Relaxed surfaces of Ni3In2Se (R-3m)

Miller indices refer to the conventional cell with roughly a = 5.3 Å, c = 28.4 Å. A slab's termination, or an adsorbate's site, needn't be the most stable one. Unless it was free, the lattice is the bulk crystal's, which may come from another functional.

A (0001) slab (4 In, 6 Ni and 2 Se atoms), relaxed in r2SCAN:
12
Lattice="5.2019 0 0 -2.601 4.505 0 0 0 21.9896" pbc="T T F"
Se 0 0 7.182
Ni 1.349 0.779 8.844
Ni 3.853 0.779 8.844
Ni 2.601 2.947 8.844
In 0 3.003 8.812
In 0 0 10.954
In 2.601 1.502 11.035
Ni 1.252 0.723 13.146
Ni 3.95 0.723 13.146
Ni 2.601 3.06 13.146
In 0 3.003 13.178
Se 2.601 1.502 14.807

A (0001) slab with H added as an adsorbate (1 H, 4 In, 6 Ni and 2 Se atoms), relaxed in r2SCAN with the first 7 atoms held:
13
Lattice="5.2019 0 0 -2.601 4.505 0 0 0 21.9896" pbc="T T F"
Se 0 0 5.932
Ni 1.349 0.779 7.594
Ni 3.853 0.779 7.594
Ni 2.601 2.947 7.594
In 0 3.003 7.562
In 0 0 9.704
In 2.601 1.502 9.785
Ni 1.282 0.74 11.938
Ni 3.92 0.74 11.939
In 0 3.003 11.897
Ni 2.601 3.024 11.938
H 0 0 12.715
Se 2.601 1.502 13.653

A (0001) slab with S added as an adsorbate (4 In, 6 Ni, 1 S and 2 Se atoms), relaxed in r2SCAN with the first 7 atoms held:
13
Lattice="5.2019 0 0 -2.601 4.505 0 0 0 21.9896" pbc="T T F"
Se 0 0 5.932
Ni 1.349 0.779 7.594
Ni 3.853 0.779 7.594
Ni 2.601 2.947 7.594
In 0 3.003 7.562
In 0 0 9.704
In 2.601 1.502 9.785
In 0 3.003 11.612
Ni 1.298 0.749 12.036
Ni 3.905 0.749 12.036
Ni 2.601 3.006 12.036
S 0 0 13.534
Se 2.601 1.501 13.743

A (0001) slab (4 In, 6 Ni and 2 Se atoms), relaxed in HSE06+D4 with the first 7 atoms held:
12
Lattice="5.2019 0 0 -2.601 4.505 0 0 0 21.9896" pbc="T T F"
Se 0 0 5.932
Ni 1.349 0.779 7.594
Ni 3.853 0.779 7.594
Ni 2.601 2.947 7.594
In 0 3.003 7.562
In 0 0 9.704
In 2.601 1.502 9.785
In 0 3.003 11.831
Ni 1.25 0.722 11.85
Ni 3.952 0.722 11.85
Ni 2.601 3.062 11.85
Se 2.601 1.502 13.441

A (0001) slab with H added as an adsorbate (1 H, 4 In, 6 Ni and 2 Se atoms), relaxed in HSE06+D4 with the first 7 atoms held:
13
Lattice="5.2019 0 0 -2.601 4.505 0 0 0 21.9896" pbc="T T F"
Se 0 0 5.932
Ni 1.349 0.779 7.594
Ni 3.853 0.779 7.594
Ni 2.601 2.947 7.594
In 0 3.003 7.562
In 0 0 9.704
In 2.601 1.502 9.785
In 0 3.003 11.761
Ni 1.279 0.739 11.89
Ni 3.923 0.738 11.89
Ni 2.601 3.028 11.89
H 0 0 12.657
Se 2.601 1.502 13.54

A (0001) slab with S added as an adsorbate (4 In, 6 Ni, 1 S and 2 Se atoms), relaxed in HSE06+D4 with the first 7 atoms held:
13
Lattice="5.2019 0 0 -2.601 4.505 0 0 0 21.9896" pbc="T T F"
Se 0 0 5.932
Ni 1.349 0.779 7.594
Ni 3.853 0.779 7.594
Ni 2.601 2.947 7.594
In 0 3.003 7.562
In 0 0 9.704
In 2.601 1.502 9.785
In 0 3.003 11.463
Ni 1.292 0.745 11.991
Ni 3.911 0.745 11.991
Ni 2.601 3.014 11.991
S 0 0 13.479
Se 2.601 1.501 13.647
